Relaxed crystal structures

HfGa (Pbcm), relaxed in r2SCAN:
{"group": "Pbcm", "cell": {"a": 9.15, "b": 8.503, "c": 5.639}, "sites": [["Hf", "4c", 0.111, 0.25, 0], ["Hf", "4d", 0.1942, 0.6347, 0.25], ["Hf", "4d", 0.3833, 0.0259, 0.25], ["Ga", "4c", 0.5642, 0.25, 0], ["Ga", "4d", 0.0868, 0.9508, 0.25], ["Ga", "4d", 0.3495, 0.3655, 0.25]]}
